Relaxed crystal structures

Zn2PBr (I-42d), relaxed in r2SCAN:
{"group": "I-42d", "cell": {"a": 5.707, "c": 11.508}, "sites": [["Zn", "8d", 0.181, 0.25, 0.125], ["P", "4a", 0, 0, 0], ["Br", "4b", 0, 0, 0.5]]}
